Relaxed surfaces of In4CuSbF20 (P-1)

Miller indices refer to the conventional cell with roughly a = 5.5 Å, b = 5.2 Å, c = 26.2 Å, alpha = 89.4°, beta = 91.4°, gamma = 89.7°. A slab's termination, or an adsorbate's site, needn't be the most stable one. Unless it was free, the lattice is the bulk crystal's, which may come from another functional.

A (001) slab (2 Cu, 40 F, 8 In and 2 Sb atoms), relaxed in r2SCAN+rVV10:
52
Lattice="5.2548 0 0 0.0234 5.5706 0 0 0 39.0235" pbc="T T F"
F 1.408 1.847 7.329
F 0.136 4.359 7.534
F 2.668 3.997 8.483
Sb 1.026 3.137 8.599
F 4.727 2.292 9.203
F 1.898 1.931 9.97
F 0.777 4.351 10.177
F 4.389 0.854 11.513
F 3.566 3.732 11.537
In 2.677 1.917 11.904
In 0.04 4.674 12.136
F 1.761 0.156 12.467
F 0.961 2.887 12.588
F 3.399 2.181 13.843
F 4.571 4.983 14.06
F 1.023 1.063 15.279
F 1.481 4.008 15.262
In 2.651 2.323 15.738
Cu 0.03 5.111 15.806
F 3.806 0.655 16.297
F 4.263 3.575 16.283
F 1.875 2.47 17.627
F 0.728 5.241 17.554
F 4.366 1.78 18.962
F 3.539 4.577 18.99
In 0 0 19.512
In 2.639 2.786 19.512
F 1.738 0.995 20.033
F 0.911 3.792 20.062
F 3.402 3.101 21.396
F 4.549 0.33 21.469
F 1.015 1.996 22.741
F 1.472 4.916 22.727
Cu 5.248 0.46 23.217
In 2.626 3.248 23.286
F 4.254 4.508 23.744
F 3.796 1.563 23.761
F 0.707 0.588 24.964
F 1.88 3.39 25.18
F 4.318 2.683 26.435
F 3.517 5.414 26.557
In 5.238 0.896 26.887
In 2.602 3.653 27.12
F 1.712 1.838 27.487
F 0.889 4.715 27.51
F 4.502 1.219 28.847
F 3.382 3.639 29.053
F 0.552 3.277 29.82
Sb 4.253 2.433 30.425
F 2.611 1.574 30.542
F 5.144 1.211 31.49
F 3.873 3.724 31.695

A (001) slab (4 Cu, 80 F, 16 In and 4 Sb atoms), relaxed in r2SCAN+rVV10 with the first 58 atoms held:
104
Lattice="5.2548 0 0 0.0234 5.5706 0 0 0 65.1584" pbc="T T F"
F 4.363 1.775 18.992
F 3.544 4.573 19.022
In 0 0 19.512
In 2.639 2.785 19.512
F 1.734 0.998 20.002
F 0.915 3.796 20.031
F 3.352 3.047 21.42
F 4.623 0.277 21.506
F 1.041 1.904 22.838
F 1.481 4.832 22.812
Cu 0.011 0.379 23.275
In 2.646 3.168 23.334
F 3.82 1.487 23.776
F 4.264 4.438 23.76
F 0.669 0.474 25.044
F 1.98 3.31 25.254
F 4.38 2.518 26.563
F 3.589 5.267 26.708
In 0.052 0.736 27.013
In 2.67 3.505 27.208
F 1.781 1.693 27.523
F 0.96 4.556 27.632
F 4.683 1.108 29.001
F 3.367 3.424 29.169
F 0.394 3.173 30.29
F 2.538 1.218 30.359
Sb 4.105 2.185 30.585
F 4.91 0.948 31.694
F 3.405 3.327 31.853
F 2.269 0.8 33.305
F 0.764 3.179 33.465
Sb 1.569 1.942 34.574
F 3.136 2.909 34.8
F 0.025 0.954 34.869
F 2.307 0.703 35.989
F 0.991 3.019 36.158
F 4.737 5.141 37.526
F 3.893 2.434 37.636
In 3.004 0.622 37.95
In 0.367 3.391 38.146
F 2.108 4.431 38.45
F 1.293 1.609 38.595
F 3.694 0.817 39.904
F 5.005 3.653 40.115
F 1.854 2.64 41.382
F 1.433 5.26 41.398
In 3.028 0.959 41.825
Cu 0.408 3.748 41.884
F 4.633 2.223 42.321
F 4.217 4.865 42.346
F 2.322 1.08 43.739
F 1.051 3.85 43.653
F 4.759 0.331 45.127
F 3.94 3.129 45.157
In 3.035 1.342 45.647
In 0.419 4.127 45.647
F 2.153 5.125 46.137
F 1.311 2.352 46.166
F 1.388 1.853 7.322
F 0.12 4.367 7.528
F 2.654 4.003 8.471
Sb 1.011 3.145 8.592
F 4.713 2.302 9.199
F 1.885 1.938 9.962
F 0.766 4.359 10.17
F 4.38 0.863 11.505
F 3.556 3.742 11.528
In 2.667 1.927 11.894
In 0.03 4.683 12.13
F 1.751 0.166 12.46
F 0.952 2.897 12.581
F 3.391 2.195 13.833
F 4.56 4.998 14.052
F 1.014 1.08 15.27
F 1.471 4.025 15.252
In 2.642 2.341 15.726
Cu 5.275 5.129 15.798
F 3.797 0.674 16.291
F 4.253 3.593 16.276
F 0.716 5.258 17.545
F 1.882 2.49 17.619
F 3.792 1.638 47.539
F 4.981 4.44 47.614
F 1.422 0.535 48.882
F 1.877 3.454 48.868
In 3.032 1.787 49.433
Cu 0.423 4.57 49.361
F 4.204 0.103 49.907
F 4.661 3.048 49.889
F 1.138 4.701 51.107
F 2.283 1.933 51.326
F 4.723 1.232 52.577
F 3.923 3.962 52.699
In 0.412 5.016 53.028
In 3.007 2.202 53.264
F 2.118 0.387 53.631
F 1.295 3.265 53.653
F 4.931 5.34 54.989
F 3.79 2.19 55.196
F 0.962 1.827 55.959
Sb 4.663 0.984 56.567
F 3.021 0.126 56.687
F 0.323 5.332 57.631
F 4.286 2.276 57.836
